Relaxed surfaces of Zr4N (Cmce)

Miller indices refer to the conventional cell with roughly a = 6.5 Å, b = 11.5 Å, c = 5.3 Å. A slab's termination, or an adsorbate's site, needn't be the most stable one. Unless it was free, the lattice is the bulk crystal's, which may come from another functional.

A (010) slab with H added as an adsorbate (1 H, 4 N and 16 Zr atoms), relaxed in RPBE with the first 12 atoms held:
21
Lattice="5.2918 0 0 0 6.5079 0 0 0 24.6032" pbc="T T F"
Zr 1.217 0 6.341
Zr 1.429 3.254 6.341
Zr 3.969 1.627 7.35
Zr 3.969 4.881 7.35
N 0.013 0 8.155
N 2.633 3.254 8.155
Zr 1.323 1.627 9.026
Zr 1.323 4.881 9.026
Zr 4.071 0 10.085
Zr 3.867 3.254 10.085
Zr 1.425 0 12.018
Zr 1.221 3.254 12.018
Zr 3.999 1.621 13.089
Zr 3.956 4.878 13.052
N 5.279 3.27 13.945
N 2.652 0 13.955
Zr 1.351 1.645 14.733
Zr 1.321 4.876 14.8
Zr 4.023 3.321 15.739
Zr 3.88 6.497 15.756
H 2.725 4.893 16.455

A (010) slab with H added as an adsorbate (1 H, 4 N and 16 Zr atoms), relaxed in RPBE with the first 12 atoms held:
21
Lattice="5.2918 0 0 0 6.5079 0 0 0 24.6032" pbc="T T F"
Zr 1.217 0 6.341
Zr 1.429 3.254 6.341
Zr 3.969 1.627 7.35
Zr 3.969 4.881 7.35
N 0.013 0 8.155
N 2.633 3.254 8.155
Zr 1.323 1.627 9.026
Zr 1.323 4.881 9.026
Zr 4.071 0 10.085
Zr 3.867 3.254 10.085
Zr 1.425 0 12.018
Zr 1.221 3.254 12.018
Zr 3.969 1.627 13.081
Zr 3.969 4.881 13.109
N 5.272 3.266 13.966
N 2.665 6.496 13.966
Zr 1.323 1.627 14.705
Zr 1.323 4.881 14.737
Zr 3.862 0.105 15.82
Zr 4.076 3.149 15.82
H 3.969 1.627 17.186

A (010) slab with H added as an adsorbate (1 H, 4 N and 16 Zr atoms), relaxed in RPBE with the first 12 atoms held:
21
Lattice="5.2918 0 0 0 6.5079 0 0 0 24.6032" pbc="T T F"
Zr 1.217 0 6.341
Zr 1.429 3.254 6.341
Zr 3.969 1.627 7.35
Zr 3.969 4.881 7.35
N 0.013 0 8.155
N 2.633 3.254 8.155
Zr 1.323 1.627 9.026
Zr 1.323 4.881 9.026
Zr 4.071 0 10.085
Zr 3.867 3.254 10.085
Zr 1.425 0 12.018
Zr 1.221 3.254 12.018
Zr 3.959 1.627 13.07
Zr 3.959 4.881 13.07
N 5.266 3.254 13.894
N 2.638 0 13.966
Zr 1.337 1.648 14.789
Zr 1.337 4.86 14.789
Zr 3.93 0 15.728
Zr 4.159 3.254 15.765
H 0.977 3.254 16.221

A (010) slab with OH added as an adsorbate (1 H, 4 N, 1 O and 16 Zr atoms), relaxed in RPBE with the first 12 atoms held:
22
Lattice="5.2918 0 0 0 6.5079 0 0 0 24.6032" pbc="T T F"
Zr 1.217 0 6.341
Zr 1.429 3.254 6.341
Zr 3.969 1.627 7.35
Zr 3.969 4.881 7.35
N 0.013 0 8.155
N 2.633 3.254 8.155
Zr 1.323 1.627 9.026
Zr 1.323 4.881 9.026
Zr 4.071 0 10.085
Zr 3.867 3.254 10.085
Zr 1.425 0 12.018
Zr 1.221 3.254 12.018
Zr 3.95 1.649 13.094
Zr 4.004 4.901 13.117
N 5.269 3.271 13.975
N 2.672 6.493 13.965
Zr 1.301 1.615 14.669
Zr 1.364 4.861 14.75
Zr 3.844 0.081 15.836
Zr 4.096 3.181 15.844
O 3.794 1.64 17.402
H 2.98 1.698 17.934

A (010) slab with OH added as an adsorbate (1 H, 4 N, 1 O and 16 Zr atoms), relaxed in RPBE with the first 12 atoms held:
22
Lattice="5.2918 0 0 0 6.5079 0 0 0 24.6032" pbc="T T F"
Zr 1.217 0 6.341
Zr 1.429 3.254 6.341
Zr 3.969 1.627 7.35
Zr 3.969 4.881 7.35
N 0.013 0 8.155
N 2.633 3.254 8.155
Zr 1.323 1.627 9.026
Zr 1.323 4.881 9.026
Zr 4.071 0 10.085
Zr 3.867 3.254 10.085
Zr 1.425 0 12.018
Zr 1.221 3.254 12.018
Zr 3.965 1.631 13.109
Zr 3.965 4.876 13.109
N 2.657 0 13.959
N 5.266 3.254 13.972
Zr 1.297 1.618 14.715
Zr 1.297 4.89 14.715
Zr 3.797 0 15.808
Zr 4.06 3.254 15.901
O 4.19 3.254 17.888
H 4.854 3.254 18.589

A (221) slab (20 N and 80 Zr atoms), relaxed in r2SCAN:
100
Lattice="12.3467 0 0 -3.3852 12.7378 0 0 0 27.4158" pbc="T T F"
Zr 4.827 1.316 8.615
Zr 10.799 1.252 8.571
N 8.933 2.398 8.605
Zr 10.059 4.327 8.642
Zr 3.085 7.66 8.63
Zr 8.369 10.665 8.646
Zr 4.042 4.406 8.668
Zr 9.262 7.632 8.729
N 7.343 8.756 8.656
Zr 2.282 10.734 8.674
N 0.421 1.647 8.765
Zr 1.838 0.233 8.97
Zr 7.038 3.423 9.02
Zr 0.927 3.623 8.996
Zr -0.061 6.725 9.028
Zr 5.342 9.775 9.024
Zr 7.811 0.449 9.069
Zr 6.227 6.834 9.057
Zr -0.829 9.773 9.059
N 5.068 2.999 9.996
N 3.367 9.344 9.985
Zr 2.175 5.609 10.936
Zr 3.128 2.544 11.025
Zr 9.209 2.504 11.001
Zr 8.479 5.612 11.037
Zr 1.397 8.877 11.018
Zr 7.522 8.902 11.03
Zr 0.527 11.916 10.964
Zr 6.766 11.992 11.029
N 1.117 3.562 11.178
N -0.587 9.933 11.245
Zr 0.068 1.558 11.27
Zr 6.111 1.563 11.399
Zr -0.871 4.638 11.447
Zr 4.418 7.902 11.379
Zr 5.373 4.652 11.485
Zr -1.62 7.933 11.506
Zr -2.547 11.017 11.456
Zr 3.656 10.991 11.478
N 9.532 4.153 12.482
N 7.829 10.576 12.493
Zr 1.319 3.653 13.439
Zr 8.286 0.399 13.482
Zr 7.572 3.73 13.494
Zr 0.597 6.772 13.53
Zr 6.603 6.778 13.481
Zr -0.354 10.079 13.463
Zr 5.871 10.118 13.496
Zr 2.262 0.469 13.557
N 5.586 4.765 13.711
N 3.874 11.13 13.705
Zr 10.583 2.689 13.858
Zr 4.559 2.759 13.934
Zr 3.589 5.777 13.92
Zr 2.857 9.117 13.935
Zr 8.863 9.123 13.885
Zr 1.888 12.165 13.922
Zr 9.814 5.816 13.953
Zr 8.141 12.242 13.977
N 1.631 5.319 14.923
N -0.072 11.742 14.934
Zr 5.804 4.904 15.938
Zr -1.267 7.962 15.91
Zr 4.086 11.243 15.931
Zr 6.734 1.594 16.016
Zr -0.34 4.879 15.96
Zr 5.041 7.993 16.037
Zr -2.016 11.258 15.969
Zr 0.431 1.6 16.146
N 10.046 5.963 16.171
N 8.343 12.334 16.238
Zr 9.717 0.613 16.391
Zr 3.636 0.654 16.415
Zr 2.694 3.903 16.387
Zr 1.938 6.994 16.386
Zr 8.063 7.019 16.398
Zr 0.981 10.284 16.379
Zr 8.933 3.979 16.452
Zr 7.285 10.287 16.48
N 7.777 0.159 17.42
N 6.093 6.551 17.431
Zr 5.034 2.709 18.346
Zr 11.007 2.924 18.446
Zr 4.118 6.12 18.392
Zr 10.289 6.122 18.356
Zr 3.233 9.061 18.359
Zr 9.521 9.17 18.388
Zr 8.533 12.272 18.42
Zr 2.422 12.472 18.396
N 0.077 1.511 18.651
Zr 7.178 5.161 18.742
Zr 0.197 8.264 18.687
Zr 5.417 11.489 18.747
N 3.912 0.76 18.811
Zr 8.018 1.841 18.801
Zr 2.046 1.906 18.845
Zr 1.091 5.231 18.77
N 2.117 7.139 18.76
Zr 6.375 8.235 18.786
Zr -0.599 11.569 18.774

A (010) slab (6 N and 24 Zr atoms), relaxed in r2SCAN:
30
Lattice="5.2594 0 0 0 6.465 0 0 0 30.3161" pbc="T T F"
Zr 1.203 0 7.59
Zr 1.427 3.233 7.59
Zr 3.945 1.616 8.608
Zr 3.945 4.849 8.608
N 0.013 0 9.395
N 2.617 3.233 9.395
Zr 1.315 1.616 10.261
Zr 1.315 4.849 10.261
Zr 4.057 0 11.328
Zr 3.832 3.233 11.328
Zr 1.425 0 13.24
Zr 1.205 3.233 13.24
Zr 3.945 1.616 14.325
Zr 3.945 4.849 14.325
N 2.63 0 15.158
N 0 3.233 15.158
Zr 1.315 1.616 15.991
Zr 1.315 4.849 15.991
Zr 3.835 0 17.076
Zr 4.054 3.233 17.076
Zr 1.203 0 18.989
Zr 1.427 3.233 18.989
Zr 3.945 1.616 20.055
Zr 3.945 4.849 20.055
N 5.247 0 20.921
N 2.642 3.233 20.921
Zr 1.315 1.616 21.708
Zr 1.315 4.849 21.708
Zr 4.056 0 22.726
Zr 3.833 3.233 22.726

A (041) slab (20 N and 80 Zr atoms), relaxed in r2SCAN:
100
Lattice="6.465 0 0 0 23.9685 0 0 0 27.6011" pbc="T T F"
Zr 0 2.215 8.546
N 0 0.241 8.587
N 3.233 21.501 8.629
Zr 3.233 2.195 8.706
Zr 0 13.979 8.72
Zr 1.616 20.018 8.728
Zr 4.849 20.018 8.728
Zr 1.619 8.188 8.778
Zr 4.846 8.188 8.778
N 0 9.712 8.75
Zr 3.233 13.958 8.775
Zr 3.233 5.417 9.007
Zr 0 17.272 9.046
Zr 1.7 23.124 8.996
Zr 4.765 23.124 8.996
Zr 0 5.398 9.067
Zr 1.549 11.266 9.128
Zr 4.916 11.266 9.128
Zr 3.233 17.171 9.112
N 0 19.259 10.036
N 3.233 7.401 10.054
Zr 3.233 21.387 11.049
Zr 1.619 3.515 11.087
Zr 4.846 3.515 11.087
Zr 0 9.494 11.132
Zr 0 21.252 11.087
Zr 3.233 9.373 11.174
Zr 1.616 15.416 11.19
Zr 4.849 15.416 11.19
N 0 5.103 11.267
N 3.233 16.999 11.317
Zr 0 0.627 11.388
Zr 3.233 0.742 11.394
Zr 1.626 6.633 11.421
Zr 4.839 6.633 11.421
Zr 1.611 18.536 11.423
Zr 4.854 18.536 11.423
Zr 3.233 12.601 11.643
Zr 0 12.715 11.554
N 3.233 2.76 12.474
N 0 14.714 12.606
Zr 0 4.878 13.504
Zr 3.233 4.719 13.594
Zr 3.233 16.838 13.563
Zr 1.618 22.854 13.612
Zr 4.847 22.854 13.612
N 0 0.441 13.666
Zr 0 16.706 13.655
Zr 1.605 1.997 13.805
Zr 4.86 1.997 13.805
Zr 1.627 10.875 13.796
Zr 4.838 10.875 13.796
N 3.233 12.431 13.935
Zr 3.233 20.134 13.947
Zr 0 8.153 14.007
Zr 1.615 13.987 13.99
Zr 4.85 13.987 13.99
Zr 0 20.002 14.038
Zr 3.233 7.993 14.097
N 3.233 22.126 14.995
N 0 10.112 15.127
Zr 3.233 0.157 16.047
Zr 0 0.27 15.958
Zr 1.607 6.239 16.18
Zr 4.858 6.239 16.18
Zr 0 12.129 16.207
Zr 3.233 12.245 16.213
Zr 1.621 18.304 16.178
Zr 4.844 18.304 16.178
N 3.233 7.769 16.335
N 0 19.842 16.284
Zr 0 3.499 16.427
Zr 1.617 21.424 16.411
Zr 4.848 21.424 16.411
Zr 3.233 3.378 16.47
Zr 1.613 9.357 16.514
Zr 4.852 9.357 16.514
Zr 3.233 15.588 16.514
Zr 0 15.453 16.552
N 0 5.471 17.547
N 3.233 17.581 17.566
Zr 1.683 1.606 18.473
Zr 4.782 1.606 18.473
Zr 3.233 7.474 18.535
Zr 0 19.669 18.489
Zr 0 7.454 18.594
Zr 1.533 13.716 18.605
Zr 4.932 13.716 18.605
Zr 3.233 19.568 18.555
Zr 1.614 4.683 18.824
Zr 4.851 4.683 18.824
Zr 0 22.882 18.826
N 3.233 3.159 18.851
Zr 0 10.677 18.895
Zr 1.616 16.822 18.873
Zr 4.849 16.822 18.873
Zr 3.233 22.862 18.881
N 3.233 12.631 19.015
N 0 15.339 18.972
Zr 3.233 10.657 19.055

A (110) slab (12 N and 48 Zr atoms), relaxed in r2SCAN:
60
Lattice="8.4314 0 0 1.87 8.2214 0 0 0 31.9014" pbc="T T F"
Zr 4.046 4.89 8.381
Zr 1.669 2.836 8.52
Zr 7.049 7.069 8.452
Zr 7.583 1.006 8.588
N 5.127 6.5 8.8
Zr 4.573 1.99 9.446
Zr 7.341 3.992 9.424
Zr 3.999 8.188 9.429
Zr 9.789 6.174 9.455
N 7.662 6.085 10.239
N 2.481 1.976 10.332
Zr 5.549 6.021 11.08
Zr 8.859 1.888 11.273
Zr 2.846 3.964 11.284
Zr 8.002 8.077 11.316
Zr 8.489 5.125 12.145
Zr 3.34 1.003 12.177
Zr 5.922 2.92 12.17
Zr 2.625 7.032 12.208
N 5.367 0.919 13.132
N 2.091 5.04 13.121
Zr 6.666 7.137 14.049
Zr 7.372 0.815 14.121
Zr 1.538 3.052 14.066
Zr 4.114 4.932 14.104
Zr 4.615 1.972 14.961
Zr 7.023 4.058 15.033
Zr 9.764 6.085 14.957
Zr 3.745 8.18 15.03
N 4.957 3.956 15.951
N 10.108 8.067 15.951
Zr 8.582 1.828 16.945
Zr 2.891 3.855 16.869
Zr 5.3 5.94 16.94
Zr 8.04 7.954 16.872
Zr 5.801 2.98 17.797
Zr 8.376 4.86 17.836
Zr 2.543 7.098 17.781
Zr 3.248 0.776 17.852
N 7.823 2.873 18.781
N 4.547 6.994 18.769
Zr 7.289 0.881 19.693
Zr 3.992 4.993 19.731
Zr 6.574 6.91 19.725
Zr 1.425 2.787 19.756
Zr 7.068 3.949 20.618
Zr 9.487 6.024 20.628
Zr 3.783 8.057 20.585
Zr 4.366 1.892 20.822
N 7.434 5.937 21.569
N 2.253 1.827 21.663
Zr 8.557 1.739 22.447
Zr 2.573 3.921 22.478
Zr 5.342 5.922 22.455
Zr 7.786 7.946 22.472
N 4.787 1.413 23.102
Zr 2.332 6.907 23.313
Zr 2.866 0.843 23.449
Zr 8.245 5.077 23.382
Zr 5.869 3.023 23.52
